Relaxed structures from a DFT study of these cases:
- a single Cu adatom on bare β-Si3N4(0001)
- a 2-atom Cu cluster on bare β-Si3N4(0001)
- a 3-atom Cu cluster on bare β-Si3N4(0001)
- a 4-atom Cu cluster on bare β-Si3N4(0001)
- a 5-atom Cu cluster on bare β-Si3N4(0001)
- a 6-atom Cu cluster on bare β-Si3N4(0001)

They can include metastable forms and reference structures, such as a clean host or a free molecule. Learned potentials proposed many of the starting structures, and made any amorphous part.

A slab (Cu6H18N60Si45), relaxed in PBEsol with the first 60 atoms held:
129
Lattice="13.1581 0 0 -6.5791 11.3953 0 0 0 25.8" pbc="T T F"
H 10.907 0.976 2
H 6.859 1.36 2
H 1.971 1.461 2
H 4.328 4.775 2
H 0.28 5.159 2
H 8.55 5.26 2
H -2.251 8.573 2
H 6.859 8.957 2
H 1.971 9.058 2
H 4.547 1.866 2.36
H -0.658 2.726 2.36
H 9.269 3.005 2.36
H -2.032 5.664 2.36
H 5.922 6.525 2.36
H 2.69 6.803 2.36
H 4.547 9.463 2.36
H -0.657 10.323 2.36
H -3.889 10.601 2.36
N 8.772 0 3.197
Si 10.487 0.212 3.197
Si 7.731 1.379 3.197
Si 1.52 2.207 3.197
N -0.204 2.392 3.197
N 4.609 2.426 3.197
N 8.752 2.779 3.197
N 2.193 3.798 3.197
Si 3.908 4.011 3.197
Si 1.152 5.177 3.197
Si 8.099 6.006 3.197
N -1.97 6.225 3.197
N 6.376 6.19 3.197
N 2.173 6.577 3.197
N -4.386 7.597 3.197
Si -2.672 7.809 3.197
Si 7.731 8.975 3.197
Si 1.52 9.804 3.197
N -0.204 9.989 3.197
N 4.609 10.023 3.197
N -4.406 10.375 3.197
N 4.386 0 4.649
N 10.985 1.02 4.649
N 1.97 1.372 4.649
N 6.782 1.406 4.649
Si 5.059 1.591 4.649
Si -1.152 2.42 4.649
Si 9.251 3.586 4.649
N -2.193 3.798 4.649
N 4.406 4.818 4.649
N 0.203 5.205 4.649
N 8.549 5.171 4.649
Si -1.52 5.39 4.649
Si 5.427 6.218 4.649
Si 2.672 7.384 4.649
N 4.386 7.597 4.649
N -2.173 8.617 4.649
N 1.97 8.969 4.649
N 6.782 9.003 4.649
Si 5.059 9.188 4.649
Si -1.152 10.017 4.649
Si -3.908 11.183 4.649
Si 10.498 0.185 6.078
Si 7.739 1.39 6.079
Si 1.49 2.211 6.078
N -0.235 2.353 6.126
N 4.629 2.421 6.108
N 8.746 2.799 6.108
Si 3.913 3.998 6.079
Si 1.147 5.209 6.123
Si 8.085 6.008 6.079
N -1.97 6.202 6.103
N 6.361 6.175 6.108
N 2.193 6.588 6.103
Si -2.641 7.797 6.123
Si 7.748 8.999 6.078
Si 1.494 9.784 6.123
N -0.223 10.001 6.103
N 4.659 10.015 6.126
N -4.424 10.423 6.126
N 2.182 3.794 6.154
N -4.385 7.608 6.154
N 2.202 11.389 6.154
N 6.788 1.35 7.537
N 4.353 4.841 7.537
N 8.595 5.205 7.537
N 4.362 0.032 7.594
N 10.965 0.973 7.577
N 1.939 1.413 7.576
Si 5.066 1.62 7.639
Si -1.181 2.395 7.621
Si 9.222 3.577 7.639
N 10.949 3.762 7.594
N 0.209 5.21 7.57
Si -1.54 5.368 7.596
Si 5.449 6.198 7.639
Si 2.699 7.378 7.596
N 4.426 7.602 7.594
N -2.171 8.609 7.57
N 1.962 8.971 7.57
N 6.833 9.009 7.577
Si 5.096 9.175 7.621
Si -1.161 10.044 7.596
Si -3.915 11.221 7.621
Si 7.94 1.398 8.789
Si 1.372 2.421 8.819
Si 3.82 3.82 8.789
Si 7.978 6.177 8.789
Si -5.168 8.997 8.819
Si 3.796 11.373 8.819
N 4.58 2.414 9.045
N 8.777 2.759 9.045
N -2.12 6.136 8.991
N 6.38 6.222 9.045
N 2.324 6.492 8.991
N -0.205 10.163 8.992
N -0.258 2.428 9.092
Si 1.092 5.331 9.125
Si -2.508 7.784 9.125
Si 1.416 9.675 9.125
N 4.606 9.959 9.092
N -4.348 10.405 9.092
N 2.178 3.834 9.309
N -4.347 7.592 9.309
N 2.169 11.364 9.309
Cu -0.639 4.08 10.023
Cu 3.366 8.803 10.023
Cu -2.726 9.911 10.021
Cu -0.698 6.41 10.308
Cu 1.377 7.587 10.307
Cu -0.679 8.795 10.307

A slab (Cu6H18N60Si45), relaxed in rev-vdW-DF2 with the first 60 atoms held:
129
Lattice="13.1581 0 0 -6.5791 11.3953 0 0 0 25.8" pbc="T T F"
H 10.907 0.976 2
H 6.859 1.36 2
H 1.971 1.461 2
H 4.328 4.775 2
H 0.28 5.159 2
H 8.55 5.26 2
H -2.251 8.573 2
H 6.859 8.957 2
H 1.971 9.058 2
H 4.547 1.866 2.36
H -0.658 2.726 2.36
H 9.269 3.005 2.36
H -2.032 5.664 2.36
H 5.922 6.525 2.36
H 2.69 6.803 2.36
H 4.547 9.463 2.36
H -0.657 10.323 2.36
H -3.889 10.601 2.36
N 8.772 0 3.197
Si 10.487 0.212 3.197
Si 7.731 1.379 3.197
Si 1.52 2.207 3.197
N -0.204 2.392 3.197
N 4.609 2.426 3.197
N 8.752 2.779 3.197
N 2.193 3.798 3.197
Si 3.908 4.011 3.197
Si 1.152 5.177 3.197
Si 8.099 6.006 3.197
N -1.97 6.225 3.197
N 6.376 6.19 3.197
N 2.173 6.577 3.197
N -4.386 7.597 3.197
Si -2.672 7.809 3.197
Si 7.731 8.975 3.197
Si 1.52 9.804 3.197
N -0.204 9.989 3.197
N 4.609 10.023 3.197
N -4.406 10.375 3.197
N 4.386 0 4.649
N 10.985 1.02 4.649
N 1.97 1.372 4.649
N 6.782 1.406 4.649
Si 5.059 1.591 4.649
Si -1.152 2.42 4.649
Si 9.251 3.586 4.649
N -2.193 3.798 4.649
N 4.406 4.818 4.649
N 0.203 5.205 4.649
N 8.549 5.171 4.649
Si -1.52 5.39 4.649
Si 5.427 6.218 4.649
Si 2.672 7.384 4.649
N 4.386 7.597 4.649
N -2.173 8.617 4.649
N 1.97 8.969 4.649
N 6.782 9.003 4.649
Si 5.059 9.188 4.649
Si -1.152 10.017 4.649
Si -3.908 11.183 4.649
Si 10.497 0.185 6.083
Si 7.739 1.392 6.086
Si 1.491 2.212 6.083
N -0.235 2.356 6.13
N 4.633 2.418 6.116
N 8.747 2.803 6.116
Si 3.915 3.997 6.086
Si 1.144 5.21 6.13
Si 8.083 6.006 6.086
N -1.966 6.203 6.108
N 6.357 6.173 6.116
N 2.19 6.591 6.108
Si -2.639 7.8 6.13
Si 7.749 8.999 6.083
Si 1.495 9.781 6.13
N -0.224 9.996 6.108
N 4.656 10.014 6.13
N -4.422 10.421 6.13
N 2.183 3.796 6.155
N -4.384 7.607 6.155
N 2.2 11.388 6.155
N 4.365 0.028 7.608
N 10.965 0.979 7.58
N 1.944 1.41 7.58
N 6.796 1.352 7.552
Si -1.179 2.398 7.628
N 10.951 3.767 7.608
N 4.352 4.833 7.552
N 0.207 5.205 7.586
N 8.589 5.21 7.552
Si -1.54 5.376 7.609
Si 2.693 7.374 7.609
N 4.42 7.601 7.608
N -2.175 8.614 7.586
N 1.968 8.972 7.586
N 6.828 9.007 7.58
Si 5.092 9.175 7.629
Si -1.153 10.041 7.609
Si -3.913 11.217 7.628
Si 5.072 1.616 7.65
Si 9.222 3.585 7.65
Si 5.442 6.195 7.651
Si 7.932 1.409 8.824
Si 3.834 3.822 8.824
Si 7.972 6.164 8.824
Si 10.401 0.004 8.852
Si 1.382 2.386 8.852
Si 7.954 9.005 8.852
N -2.116 6.152 9.005
N 2.309 6.487 9.005
N -0.194 10.152 9.006
N -0.253 2.408 9.103
N 4.588 2.408 9.064
N 8.779 2.77 9.064
Si 1.09 5.317 9.142
N 6.37 6.218 9.064
Si -2.519 7.792 9.143
Si 1.428 9.681 9.143
N 4.62 9.972 9.103
N -4.367 10.41 9.103
N 2.18 3.816 9.32
N -4.364 7.599 9.32
N 2.184 11.375 9.32
Cu -0.63 4.039 10.117
Cu 3.397 8.83 10.117
Cu -2.765 9.923 10.116
Cu -0.7 6.391 10.372
Cu 1.394 7.594 10.372
Cu -0.695 8.806 10.372

A slab (Cu6H18N60Si45), relaxed in PBEsol with the first 60 atoms held:
129
Lattice="13.1581 0 0 -6.5791 11.3953 0 0 0 25.8" pbc="T T F"
H 10.907 0.976 2
H 6.859 1.36 2
H 1.971 1.461 2
H 4.328 4.775 2
H 0.28 5.159 2
H 8.55 5.26 2
H -2.251 8.573 2
H 6.859 8.957 2
H 1.971 9.058 2
H 4.547 1.866 2.36
H -0.658 2.726 2.36
H 9.269 3.005 2.36
H -2.032 5.664 2.36
H 5.922 6.525 2.36
H 2.69 6.803 2.36
H 4.547 9.463 2.36
H -0.657 10.323 2.36
H -3.889 10.601 2.36
N 8.772 0 3.197
Si 10.487 0.212 3.197
Si 7.731 1.379 3.197
Si 1.52 2.207 3.197
N -0.204 2.392 3.197
N 4.609 2.426 3.197
N 8.752 2.779 3.197
N 2.193 3.798 3.197
Si 3.908 4.011 3.197
Si 1.152 5.177 3.197
Si 8.099 6.006 3.197
N -1.97 6.225 3.197
N 6.376 6.19 3.197
N 2.173 6.577 3.197
N -4.386 7.597 3.197
Si -2.672 7.809 3.197
Si 7.731 8.975 3.197
Si 1.52 9.804 3.197
N -0.204 9.989 3.197
N 4.609 10.023 3.197
N -4.406 10.375 3.197
N 4.386 0 4.649
N 10.985 1.02 4.649
N 1.97 1.372 4.649
N 6.782 1.406 4.649
Si 5.059 1.591 4.649
Si -1.152 2.42 4.649
Si 9.251 3.586 4.649
N -2.193 3.798 4.649
N 4.406 4.818 4.649
N 0.203 5.205 4.649
N 8.549 5.171 4.649
Si -1.52 5.39 4.649
Si 5.427 6.218 4.649
Si 2.672 7.384 4.649
N 4.386 7.597 4.649
N -2.173 8.617 4.649
N 1.97 8.969 4.649
N 6.782 9.003 4.649
Si 5.059 9.188 4.649
Si -1.152 10.017 4.649
Si -3.908 11.183 4.649
N 8.771 0.012 6.143
Si 10.514 0.196 6.116
Si 7.753 1.407 6.074
Si 1.496 2.197 6.108
N -0.224 2.392 6.108
N 4.659 2.425 6.123
N 8.739 2.83 6.132
N 2.196 3.797 6.14
Si 3.914 3.992 6.076
Si 1.156 5.192 6.081
Si 8.066 6.002 6.084
N 6.343 6.15 6.122
N -1.937 6.219 6.114
N 2.156 6.606 6.112
N 8.765 7.587 6.144
Si -2.667 7.792 6.079
Si 7.728 8.993 6.118
Si 1.506 9.807 6.079
N -0.222 9.96 6.114
N 4.62 10.003 6.111
N -4.392 10.384 6.099
N 2.001 1.389 7.542
N -2.261 8.649 7.543
N 2.035 9.018 7.542
N 4.435 0.011 7.592
N 10.957 1.021 7.562
N 6.832 1.405 7.568
Si 5.098 1.59 7.615
Si -1.154 2.423 7.603
Si 9.252 3.633 7.631
N -2.197 3.816 7.631
N 4.358 4.796 7.56
N 0.209 5.122 7.55
N 8.568 5.232 7.577
Si 2.659 7.382 7.639
N 4.374 7.571 7.59
N 6.792 8.972 7.571
Si 5.051 9.161 7.609
Si -1.141 9.988 7.641
Si -3.864 11.189 7.568
Si -1.516 5.418 7.65
Si 5.414 6.201 7.65
Si 7.987 1.395 8.804
Si 3.818 3.805 8.816
Si 1.377 5.218 8.782
Si 7.89 6.208 8.815
Si -2.803 7.611 8.787
Si 1.372 9.963 8.785
N -0.178 2.42 9.005
N -2.003 6.229 9.047
N 4.573 9.984 9.023
N -4.263 10.312 8.968
Si 10.622 0.195 9.104
Si 1.477 2.085 9.088
N 4.619 2.383 9.087
N 8.797 2.804 9.095
N 6.302 6.157 9.083
N 2.182 6.589 9.05
Si 7.687 9.127 9.085
N -0.221 9.999 9.054
N 2.179 3.78 9.291
N 8.711 7.633 9.317
N 2.219 11.372 9.288
Cu 3.383 1.235 10.033
Cu 10.364 2.264 10.087
Cu 5.967 10.096 10.303
Cu -5.146 11.355 10.312
Cu 12.422 1.183 10.364
Cu -6.544 11.344 12.202

A slab (Cu6H18N60Si45), relaxed in rev-vdW-DF2 with the first 60 atoms held:
129
Lattice="13.1581 0 0 -6.5791 11.3953 0 0 0 25.8" pbc="T T F"
H 10.907 0.976 2
H 6.859 1.36 2
H 1.971 1.461 2
H 4.328 4.775 2
H 0.28 5.159 2
H 8.55 5.26 2
H -2.251 8.573 2
H 6.859 8.957 2
H 1.971 9.058 2
H 4.547 1.866 2.36
H -0.658 2.726 2.36
H 9.269 3.005 2.36
H -2.032 5.664 2.36
H 5.922 6.525 2.36
H 2.69 6.803 2.36
H 4.547 9.463 2.36
H -0.657 10.323 2.36
H -3.889 10.601 2.36
N 8.772 0 3.197
Si 10.487 0.212 3.197
Si 7.731 1.379 3.197
Si 1.52 2.207 3.197
N -0.204 2.392 3.197
N 4.609 2.426 3.197
N 8.752 2.779 3.197
N 2.193 3.798 3.197
Si 3.908 4.011 3.197
Si 1.152 5.177 3.197
Si 8.099 6.006 3.197
N -1.97 6.225 3.197
N 6.376 6.19 3.197
N 2.173 6.577 3.197
N -4.386 7.597 3.197
Si -2.672 7.809 3.197
Si 7.731 8.975 3.197
Si 1.52 9.804 3.197
N -0.204 9.989 3.197
N 4.609 10.023 3.197
N -4.406 10.375 3.197
N 4.386 0 4.649
N 10.985 1.02 4.649
N 1.97 1.372 4.649
N 6.782 1.406 4.649
Si 5.059 1.591 4.649
Si -1.152 2.42 4.649
Si 9.251 3.586 4.649
N -2.193 3.798 4.649
N 4.406 4.818 4.649
N 0.203 5.205 4.649
N 8.549 5.171 4.649
Si -1.52 5.39 4.649
Si 5.427 6.218 4.649
Si 2.672 7.384 4.649
N 4.386 7.597 4.649
N -2.173 8.617 4.649
N 1.97 8.969 4.649
N 6.782 9.003 4.649
Si 5.059 9.188 4.649
Si -1.152 10.017 4.649
Si -3.908 11.183 4.649
N 8.772 0.01 6.144
Si 10.516 0.198 6.123
Si 7.754 1.407 6.079
Si 1.496 2.194 6.116
N -0.225 2.388 6.115
N 4.658 2.424 6.127
N 8.741 2.83 6.136
N 2.195 3.796 6.141
Si 3.914 3.992 6.081
Si 1.156 5.194 6.087
Si 8.066 6.002 6.09
N -1.935 6.216 6.122
N 6.343 6.152 6.127
N 2.156 6.609 6.119
N 8.765 7.589 6.145
Si -2.665 7.791 6.085
Si 7.726 8.995 6.124
Si 1.504 9.806 6.085
N -0.225 9.958 6.121
N 4.623 10.004 6.117
N -4.393 10.387 6.104
N 4.43 0.011 7.603
N 10.955 1.02 7.578
N 2.003 1.389 7.558
N 6.828 1.403 7.573
Si 5.096 1.59 7.623
Si -1.149 2.417 7.619
Si 9.251 3.631 7.64
N -2.196 3.811 7.644
N 4.358 4.798 7.565
N 0.217 5.123 7.564
N 8.565 5.229 7.586
N 4.374 7.577 7.6
N -2.26 8.639 7.557
N 2.027 9.023 7.556
N 6.793 8.976 7.584
Si 5.052 9.168 7.622
Si -3.87 11.186 7.58
Si -1.509 5.412 7.662
Si 5.413 6.203 7.657
Si 2.656 7.39 7.651
Si -1.147 9.984 7.652
Si 7.955 1.403 8.838
Si 3.839 3.827 8.848
Si 1.366 5.227 8.818
Si 7.894 6.184 8.849
Si -2.784 7.612 8.823
Si 1.366 9.949 8.82
N -0.173 2.411 9.025
N 4.568 9.989 9.041
N -4.266 10.308 8.982
Si 10.613 0.199 9.124
Si 1.485 2.087 9.107
N 4.63 2.393 9.098
N 8.781 2.807 9.106
N -1.991 6.22 9.067
N 6.3 6.155 9.095
N 2.184 6.597 9.068
Si 7.693 9.116 9.1
N -0.231 9.997 9.073
N 2.189 3.788 9.303
N 8.719 7.618 9.328
N 2.204 11.378 9.299
Cu 3.405 1.254 10.112
Cu 10.334 2.275 10.167
Cu 12.41 1.18 10.421
Cu 5.965 10.054 10.357
Cu -5.137 11.352 10.365
Cu 6.611 11.323 12.29
